Relaxed structures: P-3m1 SnS2(0001) on R-3m RbPrSe2(0001)

8 cells of SnS2(0001) on 6 of RbPrSe2(0001), with [11-20] along [1-100]; the film is strained by +3.5% and +3.5% in the plane and −3.1% along its normal. The learned potential PET-MAD placed the film on the substrate, for up to three pairs of terminations. DFT then relaxed up to 6 Å on each side of the interface, with the rest of the substrate held and the rest of the film rigid, and the same atoms of each slab alone.

The interface (18 Pr, 18 Rb, 64 S, 36 Se and 32 Sn atoms), relaxed in r2SCAN+rVV10:
168
Lattice="-6.5667 -3.7913 0 6.5667 -11.3739 0 0 0 60.48" pbc="T T F"
Rb 2.159 -11.393 7.08
Rb -0.03 -7.602 7.08
Rb -2.218 -3.811 7.08
Se -0.003 -12.639 9.14
Se 4.372 -12.639 9.105
Se -2.192 -8.848 9.14
Se 2.183 -8.848 9.105
Se -4.381 -5.056 9.14
Se -0.006 -5.057 9.105
Pr 4.394 -10.101 10.739
Pr 2.205 -6.309 10.739
Pr 0.016 -2.518 10.739
Pr 2.167 -13.912 10.77
Pr -0.022 -10.121 10.77
Pr -2.21 -6.33 10.77
Se 2.189 -11.374 12.396
Se 0 -7.583 12.396
Se 4.378 -7.583 12.396
Se -2.189 -3.791 12.396
Se 2.189 -3.791 12.396
Se 0 0 12.396
Rb 0 -12.638 14.735
Rb -2.189 -8.846 14.735
Rb 2.189 -8.846 14.735
Rb -4.378 -5.055 14.735
Rb 0 -5.055 14.735
Rb -2.189 -1.264 14.735
Se 0 -10.11 17.073
Se 4.378 -10.11 17.073
Se -2.189 -6.319 17.073
Se 2.189 -6.319 17.073
Se -4.378 -2.527 17.073
Se 0 -2.527 17.073
Pr 2.189 -11.374 18.696
Pr 0 -7.583 18.696
Pr 4.378 -7.583 18.696
Pr -2.189 -3.791 18.696
Pr 2.189 -3.791 18.696
Pr 0 0 18.696
Se 0 -12.638 20.319
Se -2.189 -8.846 20.319
Se 2.189 -8.846 20.319
Se -4.378 -5.055 20.319
Se 0 -5.055 20.319
Se -2.189 -1.264 20.319
Rb 0 -10.11 22.657
Rb 4.378 -10.11 22.657
Rb -2.189 -6.319 22.657
Rb 2.189 -6.319 22.657
Rb -4.378 -2.527 22.657
Rb 0 -2.527 22.657
Se 0.002 -15.15 24.984
Se -2.175 -11.371 24.982
Se 2.158 -11.388 24.982
Se -4.357 -7.567 24.954
Se -0.004 -7.59 24.953
Se -2.206 -3.789 24.955
Pr 4.381 -12.626 26.608
Pr -2.195 -8.835 26.629
Pr 2.2 -8.844 26.608
Pr -4.386 -5.069 26.629
Pr 0.014 -5.039 26.566
Pr -0.044 -12.654 26.659
Se 2.189 -6.3 28.143
Se -0.008 -10.073 28.211
Se 4.329 -10.136 28.23
Se -2.156 -6.293 28.203
Se -4.368 -2.55 28.193
Se -0.003 -2.538 28.165
Rb 1.891 -11.568 30.4
Rb 0.12 -7.431 30.39
Rb -2.122 -3.752 30.401
S -0.488 -12.535 33.325
S -0.49 -8.8 33.35
S -3.779 -6.869 33.269
S 2.763 -6.888 33.313
S -0.507 -5.006 33.279
S -3.793 -3.051 33.301
S -0.529 -1.184 33.284
S 2.789 -10.644 33.379
Sn 0.575 -14.446 34.737
Sn -2.715 -8.758 34.735
Sn -2.702 -4.986 34.732
Sn 0.588 -3.066 34.697
Sn 3.888 -12.559 34.779
Sn 0.594 -10.676 34.82
Sn 3.879 -8.742 34.781
Sn 0.596 -6.883 34.782
S -4.893 -4.969 36.131
S 1.665 -4.947 36.145
S -1.589 -3.098 36.142
S 1.693 -12.579 36.188
S 4.978 -10.651 36.177
S -1.62 -10.637 36.188
S 1.685 -8.758 36.205
S -1.611 -6.864 36.156
S -0.507 -12.554 39.098
S 2.776 -10.658 39.098
S -0.507 -8.763 39.098
S -3.791 -6.867 39.098
S 2.776 -6.867 39.098
S -0.507 -4.971 39.098
S -3.791 -3.076 39.098
S -0.507 -1.18 39.098
Sn 0.587 -14.45 40.516
Sn 3.871 -12.554 40.516
Sn 0.587 -10.658 40.516
Sn -2.696 -8.763 40.516
Sn 3.871 -8.763 40.516
Sn 0.587 -6.867 40.516
Sn -2.696 -4.971 40.516
Sn 0.587 -3.076 40.516
S 1.682 -12.554 41.934
S -1.602 -10.658 41.934
S 4.965 -10.658 41.934
S 1.682 -8.763 41.934
S -1.602 -6.867 41.934
S -4.885 -4.971 41.934
S 1.682 -4.971 41.934
S -1.602 -3.076 41.934
S -0.507 -12.554 44.841
S 2.776 -10.658 44.841
S -0.507 -8.763 44.841
S -3.791 -6.867 44.841
S 2.776 -6.867 44.841
S -0.507 -4.971 44.841
S -3.791 -3.076 44.841
S -0.507 -1.18 44.841
Sn 0.587 -14.45 46.259
Sn 3.871 -12.554 46.259
Sn 0.587 -10.658 46.259
Sn -2.696 -8.763 46.259
Sn 3.871 -8.763 46.259
Sn 0.587 -6.867 46.259
Sn -2.696 -4.971 46.259
Sn 0.587 -3.076 46.259
S 1.682 -12.554 47.676
S -1.602 -10.658 47.676
S 4.965 -10.658 47.676
S 1.682 -8.763 47.676
S -1.602 -6.867 47.676
S -4.885 -4.971 47.676
S 1.682 -4.971 47.676
S -1.602 -3.076 47.676
S -0.508 -12.551 50.596
S 2.776 -10.656 50.596
S -0.508 -8.76 50.596
S -3.791 -6.865 50.596
S 2.776 -6.864 50.596
S -0.508 -4.969 50.596
S -3.791 -3.073 50.596
S -0.508 -1.178 50.596
Sn 0.587 -14.446 52.015
Sn 3.87 -12.551 52.015
Sn 0.587 -10.655 52.015
Sn -2.697 -8.759 52.015
Sn 3.87 -8.759 52.015
Sn 0.587 -6.864 52.015
Sn -2.697 -4.968 52.015
Sn 0.587 -3.072 52.015
S 1.679 -12.55 53.433
S -1.604 -10.655 53.433
S 4.963 -10.655 53.433
S 1.679 -8.759 53.433
S -1.604 -6.863 53.433
S -4.888 -4.968 53.433
S 1.679 -4.968 53.433
S -1.604 -3.072 53.433

The strained slab of P-3m1 SnS2(0001) alone (64 S and 32 Sn atoms), relaxed in r2SCAN+rVV10:
96
Lattice="-6.5667 -3.7913 0 6.5667 -11.3739 0 0 0 33.6" pbc="T T F"
S -0.507 -12.547 6.764
S 2.776 -10.652 6.764
S -0.507 -8.756 6.764
S -3.79 -6.861 6.764
S 2.776 -6.861 6.764
S -0.507 -4.965 6.764
S -3.79 -3.069 6.764
S -0.507 -1.173 6.764
Sn 0.588 -14.443 8.179
Sn 3.871 -12.548 8.179
Sn 0.588 -10.652 8.179
Sn -2.696 -8.756 8.179
Sn 3.871 -8.756 8.179
Sn 0.588 -6.861 8.179
Sn -2.696 -4.965 8.179
Sn 0.588 -3.069 8.179
S 1.682 -12.548 9.598
S -1.601 -10.652 9.598
S 4.965 -10.652 9.598
S 1.682 -8.757 9.598
S -1.601 -6.861 9.598
S -4.885 -4.965 9.598
S 1.682 -4.965 9.598
S -1.601 -3.07 9.598
S -0.507 -12.551 12.501
S 2.777 -10.655 12.501
S -0.507 -8.759 12.501
S -3.79 -6.864 12.501
S 2.776 -6.864 12.501
S -0.507 -4.968 12.501
S -3.79 -3.072 12.501
S -0.507 -1.177 12.501
Sn 0.588 -14.446 13.918
Sn 3.871 -12.551 13.918
Sn 0.588 -10.655 13.918
Sn -2.696 -8.759 13.918
Sn 3.871 -8.759 13.918
Sn 0.588 -6.864 13.918
Sn -2.696 -4.968 13.918
Sn 0.588 -3.072 13.918
S 1.682 -12.551 15.336
S -1.601 -10.655 15.336
S 4.965 -10.655 15.336
S 1.682 -8.759 15.336
S -1.601 -6.864 15.336
S -4.885 -4.968 15.336
S 1.682 -4.968 15.336
S -1.601 -3.072 15.336
S -0.507 -12.551 18.243
S 2.777 -10.655 18.243
S -0.507 -8.759 18.243
S -3.79 -6.864 18.243
S 2.776 -6.864 18.243
S -0.507 -4.968 18.243
S -3.79 -3.072 18.243
S -0.507 -1.177 18.243
Sn 0.588 -14.446 19.661
Sn 3.871 -12.551 19.661
Sn 0.588 -10.655 19.661
Sn -2.696 -8.759 19.661
Sn 3.871 -8.759 19.661
Sn 0.588 -6.864 19.661
Sn -2.696 -4.968 19.661
Sn 0.588 -3.072 19.661
S 1.682 -12.551 21.079
S -1.601 -10.655 21.079
S 4.965 -10.655 21.079
S 1.682 -8.759 21.079
S -1.601 -6.864 21.079
S -4.885 -4.968 21.079
S 1.682 -4.968 21.079
S -1.601 -3.072 21.079
S -0.507 -12.548 23.998
S 2.776 -10.652 23.998
S -0.507 -8.757 23.998
S -3.791 -6.861 23.998
S 2.776 -6.861 23.998
S -0.507 -4.965 23.998
S -3.791 -3.07 23.998
S -0.507 -1.174 23.998
Sn 0.587 -14.443 25.418
Sn 3.87 -12.547 25.418
Sn 0.587 -10.652 25.418
Sn -2.696 -8.756 25.418
Sn 3.87 -8.756 25.418
Sn 0.587 -6.86 25.418
Sn -2.696 -4.965 25.418
Sn 0.587 -3.069 25.418
S 1.679 -12.547 26.836
S -1.604 -10.651 26.836
S 4.963 -10.651 26.836
S 1.68 -8.755 26.836
S -1.604 -6.86 26.836
S -4.887 -4.964 26.836
S 1.68 -4.964 26.836
S -1.604 -3.068 26.836
